Relaxed structures from a DFT study of these cases:
- W on In's site with added H near the interface of amorphous HfO2 on amorphous In3GaZn2O8
- W on In's site near the interface of amorphous HfO2 on amorphous In3GaZn2O8

They can include metastable forms and reference structures, such as a clean host or a free molecule. Learned potentials proposed many of the starting structures, and made any amorphous part.

A periodic cell (Ga10HHf40In29O160WZn20, charge +2, net moment 2 μB), relaxed in HSE06:
261
Lattice="11 0 0 0 11 0 0 0 26.6804" pbc="T T T"
O 5.251 3.396 0.025
O 4.329 5.875 0.334
In 1.672 9.268 0.288
O 5.032 0.034 0.529
Ga 0.792 4.118 0.708
O 3.445 8.349 0.721
In 9.665 1.798 0.93
O 10.417 5.447 0.888
Zn 5.034 1.846 1.141
O 0.279 7.815 1.164
O 7.08 5.447 1.394
O 7.439 9.709 1.459
Zn 6.914 7.524 1.565
In 9.613 9.408 1.834
In 1.885 0.974 1.93
O 0.566 2.619 1.868
O 1.891 5.109 1.92
O 0.684 10.251 1.892
Zn 5.786 4.178 2.04
In 4.785 9.59 1.998
In 3.597 6.606 2.093
Zn 7.203 0.462 2.291
O 8.753 7.474 2.304
In 8.849 5.258 2.425
Ga 0.662 6.461 2.424
O 9.217 0.444 2.477
O 3.532 2.164 2.458
O 6.444 2.345 2.485
O 5.302 7.715 2.792
O 9.17 3.238 2.934
O 3.072 10.461 2.982
Zn 3.067 3.876 3.218
O 4.622 5.09 3.328
O 2.039 7.383 3.285
O 5.745 10.764 3.569
O 10.53 5.788 3.708
In 1.485 9.295 3.725
Zn 4.176 0.897 3.903
In 0.052 3.461 3.933
Zn 7.638 2.509 3.993
O 10.291 9.214 3.974
O 0.614 1.387 4.335
O 7.836 5.639 4.342
In 9.893 0.227 4.515
In 9.11 7.479 4.515
In 5.672 6.601 4.616
O 1.902 4.034 4.719
O 7.956 0.742 4.987
O 7.145 8.079 5.044
In 6.589 9.98 5.347
O 3.442 1.382 5.577
O 3.744 6.95 5.684
O 7.154 3.143 5.802
O 1.82 9.384 5.785
O 10.206 3.688 5.918
Ga 7.805 4.837 5.977
In 2.435 5.412 6.104
In 1.476 1.129 6.247
O 6.072 5.509 6.415
O 4.707 9.75 6.408
O 9.876 7.85 6.461
Ga 3.305 8.527 6.539
O 10.612 0.096 6.578
Zn 0.222 9.164 6.903
Ga 4.197 0.434 6.978
In 7.63 1.435 7.018
Zn 5.463 3.549 6.963
O 7.469 10.377 7.24
O 5.54 1.599 7.42
O 8.852 5.237 7.431
O 3.643 4.215 7.486
O 0.911 5.373 7.532
H 3.014 3.488 7.606
W 10.58 3.898 7.65
O 1.006 2.578 7.854
Ga 9.139 7.022 7.879
O 2.642 0.352 7.963
O 9.208 2.358 8.047
Zn 6.204 6.158 8.198
O 2.782 8.078 8.258
In 10.142 0.401 8.605
O 7.528 7.506 8.696
O 6.27 4.122 8.807
O 0.416 9.686 8.85
Zn 1.453 6.716 9.007
In 6.973 9.575 9.06
O 10.388 6.999 9.248
Zn 2.061 1.881 9.409
Zn 5.448 1.299 9.456
In 2.561 9.757 9.53
O 7.349 1.344 9.623
O 10.101 4.249 9.558
O 5.012 10.389 9.557
In 8.019 3.411 9.709
In 4.37 4.438 9.784
O 8.967 10.006 9.774
O 3.969 2.426 9.854
O 5.244 6.427 9.881
O 2.653 5.63 10.227
Ga 10.475 8.752 10.272
O 10.419 1.188 10.48
Ga 9.808 5.902 10.728
O 1.29 7.985 10.721
O 2.275 0.411 10.752
In 7.003 7.023 11.032
O 8.04 5.226 11.065
O 6.613 9.03 11.131
In 8.476 0.605 11.236
O 1.645 2.942 11.161
In 3.731 7.178 11.174
O 9.145 7.627 11.313
O 3.538 9.151 11.516
Ga 5.149 10.1 11.541
In 10.629 2.972 11.646
O 8.541 2.727 11.706
Zn 0.724 0.331 11.856
In 3.553 1.865 11.912
O 4.073 4.064 12.045
In 2.017 4.762 12.09
O 10.841 5.15 12.079
O 10.774 9.647 12.073
O 5.439 0.876 12.155
O 5.403 6.734 12.547
In 1.298 8.297 12.796
Zn 8.048 4.191 12.889
O 8.03 10.69 12.99
O 2.601 6.563 13.122
In 9.097 8.789 13.074
O 10.815 1.463 13.158
Ga 4.969 5.086 13.274
O 2.625 0.986 13.552
O 5.201 9.852 13.636
O 6.39 4.076 13.764
O 10.674 7.433 13.812
O 1.208 3.89 13.893
Zn 5.868 8.046 13.984
O 7.723 7.693 14.054
Hf 6.369 0.402 14.217
Zn 3.377 10.345 14.335
O 9.202 4.546 14.389
Hf 10.96 5.541 14.363
O 2.242 8.738 14.626
Zn 9.808 0.706 14.744
Hf 1.207 1.991 14.697
O 4.316 5.277 14.996
O 5.217 1.91 15.072
O 8.086 0.399 15.382
Hf 3.134 6.986 15.351
O 0.526 10.94 15.384
Zn 8.288 6.712 15.564
O 10.462 2.426 15.656
O 4.897 7.967 15.665
Hf 5.838 3.877 15.761
O 1.482 5.88 15.78
O 2.483 2.375 16.213
O 10.008 5.925 16.222
O 5.864 10.748 16.162
O 3.13 10.702 16.282
O 7.498 2.776 16.355
Hf 9.258 3.843 16.437
O 6.975 5.423 16.373
Hf 1.387 9.718 16.693
Hf 4.36 1.197 16.84
O 7.658 7.929 17.048
O 2.472 7.806 17.217
Hf 5.828 8.923 17.197
Hf 7.808 0.903 17.315
O 4.696 3.374 17.328
O 10.806 8.271 17.367
O 0.155 4.109 17.583
Hf 0.656 6.395 17.618
O 9.498 10.679 17.66
Hf 2.034 3.308 17.9
O 9.266 2.079 18.22
O 8.652 4.647 18.212
O 5.966 1.259 18.311
Hf 7.098 6.011 18.344
Hf 9.06 8.801 18.338
O 5.332 7.382 18.423
O 4.521 9.89 18.519
O 7.243 10.019 18.503
O 1.313 10.66 18.474
O 3.385 1.883 18.666
O 2.207 5.179 18.683
O 0.92 2.129 19.11
Hf 10.511 0.563 19.221
O 6.002 4.798 19.325
Hf 5.262 2.985 19.441
Hf 10.076 3.676 19.426
Hf 3.676 8.149 19.43
O 10.72 5.885 19.489
O 8.37 7.18 19.484
O 1.564 7.73 19.749
O 10.048 9.48 19.99
Hf 5.924 10.703 20.02
Hf 2.53 0.68 20.09
O 6.858 2.43 20.49
Hf 1.569 5.779 20.61
O 4.546 1.037 20.717
O 9.859 1.941 20.682
O 8.757 4.504 20.74
O 3.668 6.543 20.658
O 2.754 9.726 20.752
O 5.101 9.025 20.898
O 0.665 0.191 20.994
O 0.52 3.989 21.012
Hf 9.338 6.351 21.128
O 4.348 3.68 21.167
Hf 0.744 9.077 21.178
O 7.352 10.643 21.369
O 2.336 1.927 21.715
O 0.154 6.98 21.863
Hf 7.501 3.483 21.973
Hf 0.35 2.143 22.056
O 8.071 7.619 22.077
Hf 4.43 5.482 22.241
O 6.447 5.213 22.379
O 2.293 5.601 22.515
Hf 3.943 9.151 22.6
Hf 8.247 9.527 22.644
Hf 4.185 2.154 22.666
O 2.006 8.56 22.815
O 10.265 9.397 22.791
O 4.235 0.048 23.122
O 8.889 5.396 23.087
O 6.23 2.349 23.248
O 8.939 2.612 23.237
O 4.848 7.379 23.256
O 0.643 0.67 23.72
O 4.099 4.05 23.675
O 0.464 3.236 23.795
Hf 7.277 6.614 23.77
Hf 1.419 6.855 23.773
O 7.297 8.666 24.24
O 8.659 10.902 24.241
Hf 9.751 4.18 24.488
Hf 7.583 1.689 24.646
O 3.259 1.84 24.59
Hf 10.55 10.253 24.67
O 3.777 9.207 24.829
O 10.988 5.898 24.852
O 6.161 0.214 24.957
O 5.788 5.834 25.004
O 2.864 6.309 25.019
O 0.613 8.484 25.241
Hf 4.146 0.114 25.266
Hf 1.21 1.91 25.256
O 8.036 3.529 25.413
O 8.443 6.327 25.496
Hf 3.867 4.404 25.637
Hf 4.537 7.433 25.602
Hf 7.33 9.891 26.071
O 10.866 0.579 26.174
O 10.591 3.143 26.18
Hf 10.134 7.096 26.239
O 9.313 9.1 26.247
O 2.157 3.566 26.253
Zn 6.925 4.84 26.261
O 2.383 0.31 26.499
O 7.984 0.984 26.6
O 6.087 8.312 26.573
